Relaxed point defects in NaAlSiTeSe3 (P1)

Each is one defect in a periodic cell, named by the atoms that it adds and removes. Nearby atoms may have rearranged, and its site needn't be the most stable one. Unless it was free, the lattice is the bulk crystal's, which may come from another functional.

Si in place of one Se atom (Al7Na7Se20Si8Te7, charge -1, atomic moments summing to 0.3 μB), loosely relaxed in r2SCAN+rVV10:
49
Lattice="-4.5259 1.7167 -9.777 9.6702 -2.8517 -4.473 -5.837 -10.2716 4.5778" pbc="T T T"
Se 1.349 -2.837 -10.87
Te -1.793 0.08 -10.698
Si 3.593 -2.521 -10.614
Se -2.09 -3.249 -8.961
Na 0.019 -11.069 -8.729
Se 4.335 -3.478 -8.649
Al -2.434 -7.499 -8.466
Na 1.512 -4.76 -8.404
Al -1.199 -1.098 -8.44
Se -5.194 -0.579 -8.032
Se -0.122 -7.272 -7.888
Se 1.116 -0.822 -7.855
Se -3.334 -6.548 -6.477
Se -2.065 -0.042 -6.453
Se 3.157 -6.796 -6.376
Si -7.265 -6.103 -6.266
Si -1.096 -6.312 -6.055
Te -6.373 -3.781 -5.977
Si 5.408 -6.606 -5.868
Te -1.498 -10.402 -5.811
Te -0.355 -3.924 -5.809
Te 5.97 -4.156 -5.379
Se -6.65 -7.142 -4.321
Na -3.539 -8.368 -4.111
Se -0.562 -7.337 -4.069
Na 3.488 -2.472 -4.118
Se 0.738 -0.828 -4.023
Na 2.64 -8.114 -3.793
Al -5.496 -5.049 -3.813
Na -2.265 -1.643 -3.849
Se 5.777 -7.551 -3.746
Al -0.755 -11.519 -3.581
Al -0.455 -4.99 -3.355
Al 6.657 -5.402 -3.196
Si -3.146 -4.764 -3.187
Se 1.557 -11.197 -3.089
Se 2.183 -4.925 -3.114
Se -1.627 -10.61 -1.551
Si -5.668 -10.101 -1.45
Se 4.669 -10.834 -1.304
Si 0.621 -10.37 -1.164
Se -0.542 -3.922 -1.216
Te -4.874 -7.742 -1.113
Si 1.743 -3.949 -1.134
Te 1.355 -7.985 -0.866
Se 1.267 -11.396 0.776
Na -0.803 -6.018 0.844
Al -4.216 -8.927 1.119
Se -1.888 -8.758 1.598

One interstitial Na atom (Al14Na15Se42Si14Te14, charge +1), relaxed in r2SCAN+rVV10:
99
Lattice="3.8332 -13.1233 0.1049 -9.2359 -7.6652 9.2733 -15.4152 -1.8706 -5.3628" pbc="T T T"
Se -12.974 -6.857 -4.521
Na -11.056 -14.596 -4.397
Al -13.418 -11.064 -4.006
Al -12.116 -4.676 -3.972
Se -16.057 -4.188 -3.679
Se -11.077 -10.733 -3.554
Na -9.236 -7.981 -3.593
Se -9.796 -4.464 -3.416
Se -14.232 -10.136 -1.962
Se -12.967 -3.65 -1.979
Se -7.936 -10.329 -1.791
Si -13.13 -16.34 -1.71
Se -6.675 -3.952 -1.717
Si -11.987 -9.873 -1.63
Si -10.727 -3.478 -1.559
Te -17.446 -7.295 -1.534
Te -12.324 -13.974 -1.411
Si -5.676 -10.128 -1.41
Te -11.271 -7.488 -1.262
Si -4.428 -3.727 -1.348
Te -6.092 -14.226 -1.199
Te -4.884 -7.766 -1.104
Te -3.658 -1.351 -1.051
Se -17.631 -10.682 0.131
Na -13.52 -5.597 0.212
Na -15.588 -18.379 0.319
Se -12.524 -17.343 0.282
Se -11.29 -10.909 0.308
Na -14.316 -11.963 0.448
Se -10.1 -4.453 0.433
Al -17.899 -14.927 0.589
Na -8.087 -12.202 0.603
Se -5.067 -11.151 0.557
Se -3.792 -4.73 0.628
Al -16.785 -8.505 0.684
Na -6.841 -5.755 0.743
Al -11.669 -15.159 0.819
Se 1.27 -11.407 0.763
Na -1.785 -12.436 0.902
Al -10.512 -8.717 0.917
Na -0.72 -5.964 0.872
Al -5.394 -15.382 1.031
Se -20.728 -7.977 0.954
Se -15.585 -14.684 1.108
Al -4.229 -8.969 1.122
Se -14.454 -8.296 1.205
Al -2.971 -2.536 1.171
Se -9.343 -14.95 1.364
Se -8.183 -8.478 1.405
Se -3.079 -15.169 1.586
Se -1.908 -8.732 1.648
Na -20.318 -17.015 2.552
Se -18.76 -14.092 2.683
Se -17.603 -7.5 2.701
Se -12.516 -14.158 2.821
Si -17.774 -20.177 2.952
Si -16.508 -13.808 3.008
Se -11.331 -7.766 2.955
Se -6.253 -14.43 3.063
Te -22.015 -11.134 3.078
Se -5.077 -7.977 3.13
Si -15.355 -7.349 3.079
Si -10.276 -13.973 3.216
Te -16.999 -17.798 3.254
Se 0.037 -14.655 3.286
Te -15.819 -11.409 3.306
Si -9.076 -7.547 3.294
Te -10.765 -18.082 3.493
Si -4.012 -14.253 3.463
Te -9.441 -11.624 3.528
Si -2.829 -7.793 3.522
Te -8.347 -5.153 3.585
Te -3.26 -11.868 3.769
Na -7.572 -17.011 3.886
Se -17.162 -21.186 4.924
Se -15.76 -14.787 4.958
Se -14.735 -8.355 5.049
Na -17.818 -9.391 5.063
Se -9.665 -15.014 5.182
Na -12.728 -15.998 5.256
Na -11.444 -9.616 5.345
Se -8.424 -8.526 5.275
Se -3.273 -15.267 5.402
Al -16.325 -19.006 5.479
Al -15.055 -12.551 5.528
Na -5.287 -9.839 5.499
Al -10.094 -19.298 5.733
Al -8.771 -12.85 5.741
Al -7.643 -6.313 5.809
Se -14.008 -18.738 5.984
Se -12.737 -12.311 6.041
Se -7.755 -19.022 6.189
Se -6.455 -12.611 6.302
Se -10.898 -18.287 7.742
Se -9.643 -11.827 7.725
Se -4.62 -18.442 7.945
Si -8.645 -18.074 8.072
Si -7.407 -11.629 8.15
Te -7.973 -15.675 8.41

Al in place of one Si atom (Al15Na14Se42Si13Te14, charge -1), relaxed in r2SCAN+rVV10:
98
Lattice="3.8332 -13.1233 0.1049 -9.2359 -7.6652 9.2733 -15.4152 -1.8706 -5.3628" pbc="T T T"
Se -13.031 -6.809 -4.483
Na -10.94 -14.483 -4.232
Al -13.382 -11.079 -4.027
Al -12.139 -4.644 -3.949
Se -16.096 -4.081 -3.671
Se -11.059 -10.877 -3.522
Se -9.819 -4.363 -3.43
Se -14.195 -10.114 -1.993
Se -12.982 -3.656 -1.931
Se -7.969 -10.348 -1.849
Si -13.168 -16.319 -1.663
Se -6.706 -3.918 -1.678
Si -11.944 -9.93 -1.636
Te -17.394 -7.307 -1.586
Si -10.735 -3.449 -1.543
Al -5.624 -10.187 -1.41
Te -12.404 -13.944 -1.347
Te -11.162 -7.548 -1.344
Si -4.46 -3.671 -1.32
Te -6.131 -14.204 -1.108
Te -4.781 -7.733 -1.093
Te -3.737 -1.28 -1.014
Se -17.569 -10.676 0.123
Se -12.5 -17.343 0.29
Na -15.553 -18.444 0.352
Na -14.421 -11.944 0.416
Se -11.317 -10.915 0.352
Na -13.161 -5.528 0.426
Se -10.104 -4.475 0.423
Na -8.057 -12.068 0.609
Al -16.717 -8.492 0.639
Al -17.976 -14.966 0.699
Na -2.14 -12.38 0.729
Se -5.005 -11.214 0.674
Na -6.759 -5.867 0.656
Se -3.792 -4.655 0.654
Se 1.194 -11.389 0.781
Na -0.779 -6.063 0.759
Al -11.693 -15.149 0.859
Al -10.471 -8.73 0.88
Se -20.677 -8.034 0.962
Al -5.445 -15.412 1.104
Al -4.212 -9.012 1.088
Se -15.646 -14.677 1.177
Se -14.396 -8.257 1.173
Al -3.01 -2.457 1.201
Se -9.373 -14.882 1.365
Se -8.143 -8.513 1.395
Se -3.121 -15.153 1.615
Se -1.871 -8.778 1.646
Se -17.564 -7.494 2.635
Se -18.801 -14.072 2.763
Si -17.75 -20.202 2.947
Se -12.54 -14.201 2.887
Se -11.294 -7.745 2.905
Si -15.322 -7.298 3.036
Se -6.275 -14.46 3.14
Si -16.558 -13.77 3.068
Te -22.045 -11.112 3.096
Se -5.026 -7.997 3.13
Te -16.942 -17.848 3.225
Si -10.295 -13.976 3.253
Si -9.044 -7.564 3.274
Te -10.688 -18.051 3.429
Se 0 -14.667 3.36
Te -15.838 -11.373 3.351
Si -4.027 -14.234 3.508
Te -9.524 -11.6 3.545
Si -2.784 -7.813 3.499
Te -8.242 -5.199 3.566
Te -3.24 -11.874 3.861
Se -17.14 -21.209 4.918
Se -15.84 -14.752 5.024
Se -14.681 -8.303 5.009
Na -17.803 -9.158 5.144
Na -12.816 -16.164 5.247
Se -9.658 -14.978 5.221
Na -18.66 -15.949 5.307
Na -11.525 -9.545 5.334
Se -8.423 -8.566 5.255
Al -16.266 -19.016 5.496
Na -6.396 -16.305 5.516
Se -3.374 -15.279 5.458
Na -5.273 -9.832 5.517
Al -15.092 -12.535 5.569
Al -10.038 -19.23 5.665
Al -8.834 -12.789 5.765
Al -7.582 -6.38 5.801
Se -13.944 -18.888 5.91
Se -12.774 -12.228 6.058
Se -7.716 -18.997 6.205
Se -6.518 -12.548 6.303
Se -10.888 -18.227 7.66
Se -9.687 -11.783 7.765
Se -4.589 -18.52 7.92
Si -8.647 -18.049 8.077
Si -7.442 -11.603 8.177
Te -7.857 -15.676 8.379

One Na vacancy (Al14Na13Se42Si14Te14, charge -1), relaxed in r2SCAN+rVV10:
97
Lattice="3.8332 -13.1233 0.1049 -9.2359 -7.6652 9.2733 -15.4152 -1.8706 -5.3628" pbc="T T T"
Se -12.957 -6.824 -4.519
Al -13.349 -11.122 -4.021
Al -12.18 -4.607 -3.972
Se -16.078 -4.215 -3.681
Se -11.032 -10.843 -3.505
Se -9.837 -4.407 -3.458
Se -14.196 -10.114 -2.007
Se -12.978 -3.668 -1.92
Se -7.917 -10.36 -1.796
Si -13.122 -16.352 -1.724
Se -6.716 -3.914 -1.729
Si -11.949 -9.903 -1.645
Si -10.739 -3.485 -1.567
Te -17.441 -7.296 -1.547
Te -12.311 -13.992 -1.443
Si -5.678 -10.151 -1.412
Te -11.176 -7.526 -1.325
Si -4.467 -3.712 -1.339
Te -6.116 -14.23 -1.159
Te -4.898 -7.776 -1.1
Te -3.663 -1.352 -1.037
Se -17.581 -10.679 0.126
Na -15.617 -18.384 0.332
Se -12.527 -17.355 0.28
Na -14.357 -12.019 0.343
Se -11.308 -10.91 0.331
Na -13.189 -5.525 0.426
Se -10.077 -4.488 0.406
Al -17.974 -14.924 0.615
Na -8.149 -12.22 0.581
Se -5.044 -11.157 0.564
Se -3.853 -4.731 0.632
Al -16.759 -8.487 0.673
Na -6.925 -5.769 0.66
Al -11.732 -15.144 0.802
Na -1.844 -12.441 0.822
Se 1.18 -11.404 0.787
Al -10.492 -8.724 0.892
Na -0.62 -5.979 0.898
Se -20.71 -7.99 0.977
Al -5.427 -15.417 1.06
Se -15.651 -14.692 1.131
Al -4.22 -8.967 1.125
Se -14.435 -8.249 1.191
Al -2.967 -2.554 1.195
Se -9.399 -14.931 1.354
Se -8.167 -8.486 1.411
Se -3.102 -15.164 1.577
Se -1.897 -8.72 1.637
Se -18.815 -13.937 2.627
Se -17.598 -7.502 2.687
Se -12.551 -14.195 2.859
Se -11.321 -7.749 2.92
Si -17.819 -20.206 2.979
Si -16.568 -13.747 3.003
Se -6.265 -14.446 3.086
Te -22.114 -11.103 3.092
Si -15.352 -7.302 3.064
Si -10.305 -13.995 3.23
Se -5.06 -8.001 3.151
Te -17.026 -17.815 3.251
Se 0.024 -14.664 3.299
Te -15.781 -11.375 3.296
Si -9.072 -7.54 3.294
Te -10.731 -18.054 3.462
Si -4.018 -14.229 3.455
Te -9.513 -11.623 3.532
Si -2.811 -7.795 3.523
Te -8.284 -5.169 3.587
Te -3.235 -11.855 3.758
Se -17.133 -21.188 4.937
Na -19.038 -15.793 5.014
Se -15.938 -14.749 4.98
Se -14.725 -8.305 5.042
Na -17.838 -9.357 5.061
Na -12.75 -16.045 5.238
Se -9.664 -15.003 5.201
Na -11.513 -9.595 5.329
Se -8.445 -8.538 5.265
Se -3.386 -15.24 5.424
Al -16.312 -19.017 5.452
Na -6.456 -16.295 5.505
Al -15.111 -12.558 5.528
Na -5.266 -9.829 5.576
Al -10.06 -19.235 5.696
Al -8.827 -12.816 5.757
Al -7.627 -6.34 5.847
Se -13.988 -18.745 5.988
Se -12.79 -12.318 6.05
Se -7.746 -19.005 6.23
Se -6.504 -12.576 6.265
Se -10.916 -18.243 7.699
Se -9.663 -11.828 7.761
Se -4.633 -18.55 7.968
Si -8.667 -18.054 8.11
Si -7.408 -11.604 8.144
Te -7.859 -15.692 8.405
